Relaxed point defects in GeLu7WNb7O32 (P2)

Each is one defect in a periodic cell, named by the atoms that it adds and removes. Nearby atoms may have rearranged, and its site needn't be the most stable one. Unless it was free, the lattice is the bulk crystal's, which may come from another functional.

One Nb vacancy (Ge2Lu14Nb13O64W2, net moment 1 μB), relaxed in r2SCAN:
95
Lattice="-6.6174 0 7.6396 -0.5784 0 -15.3181 -0.5784 -10.7931 -15.3181" pbc="T T T"
Lu -2.596 -9.515 -25.033
O -2.866 -7.532 -23.219
O -5.979 -10.486 -23.019
O -2.675 -10.473 -22.976
O -1.094 -8.665 -21.627
O -1.029 -6.106 -21.394
Nb -2.544 -9.851 -21.117
Lu -5.928 -9.637 -20.906
O -3.908 -8.658 -20.755
O -2.195 -5.052 -19.388
O -2.35 -10.476 -19.265
Nb -0.727 -6.541 -19.208
O -6.041 -8.403 -19.05
Lu -4.354 -7.068 -19.134
O -2.093 -7.725 -18.791
Nb -5.749 -9.627 -17.481
O -4.249 -8.546 -17.296
Lu -2.248 -4.025 -17.304
Lu -2.293 -9.472 -17.191
O -4.039 -5.927 -17.226
O -7.318 -8.548 -16.684
O -2.567 -2.195 -15.757
O -2.463 -7.506 -15.558
O -5.686 -10.382 -15.517
O -5.361 -4.923 -15.467
W -4.001 -6.456 -15.397
O -2.727 -4.891 -15.356
Ge -7.48 -7.293 -15.243
O -2.315 -10.397 -15.143
O -5.54 -7.464 -15.076
Ge -0.57 -7.448 -15.078
O -0.653 -5.985 -14.109
O -0.668 -8.75 -13.86
O -0.758 -3.311 -13.761
O -3.918 -5.932 -13.582
Lu -5.694 -9.507 -13.475
Nb -2.135 -4.539 -13.484
Lu -5.537 -3.938 -13.515
O -3.758 -8.59 -13.345
Nb -2.279 -9.683 -13.105
O -3.514 -3.267 -13.112
O -5.928 -7.686 -11.962
O -5.894 -2.247 -11.943
O -2.163 -5.305 -11.728
O -2.003 -8.385 -11.596
Lu -3.703 -7.045 -11.634
O -5.716 -5.042 -11.585
Lu -3.782 -1.649 -11.552
O -2.233 -0.041 -11.521
O -5.737 -10.38 -11.406
O -1.741 -2.521 -11.144
O -4.078 -3.358 -10.07
O -4.105 -8.671 -9.885
Lu -2.05 -4.218 -9.761
O -7.202 -5.806 -9.748
Nb -5.549 -4.449 -9.682
O -3.854 -6.026 -9.593
Nb -5.502 -9.812 -9.53
O -4.006 -0.541 -9.546
O -6.834 -3.193 -9.224
O -6.915 -8.511 -8.968
O -2.274 -2.29 -8.133
O -5.107 -4.957 -7.823
W -3.765 -6.456 -7.714
O -2.406 -4.93 -7.703
Nb -3.701 -1.215 -7.715
Lu -7.169 -1.465 -7.62
O -5.183 -7.571 -7.363
O -5.103 -2.311 -7.235
O -0.457 -3.275 -6.249
O -3.656 -5.948 -5.868
Nb -1.871 -4.405 -5.904
O -3.53 -0.494 -5.835
Lu -5.34 -4.165 -5.74
O -0.229 -0.442 -5.731
O -7.066 -0.468 -5.566
O -3.283 -3.294 -5.408
O -5.593 -2.535 -4.173
Lu -3.527 -1.587 -3.84
Nb -6.975 -1.325 -3.833
O -5.251 -5.292 -3.715
O -5.155 -0.047 -3.737
O -1.439 -2.297 -3.473
O -3.737 -3.249 -2.335
O -6.952 -0.382 -2.097
Nb -5.13 -4.426 -2.031
O -3.44 -0.329 -1.896
O -6.621 -3.37 -1.633
O -6.862 -6.023 -1.306
Lu -6.807 -1.467 -0.107
Nb -3.355 -0.986 -0.038
O -4.776 -2.181 0.326
O -3.353 -0.36 1.885
Nb -6.701 -1.087 3.794
O -6.658 -0.367 5.688
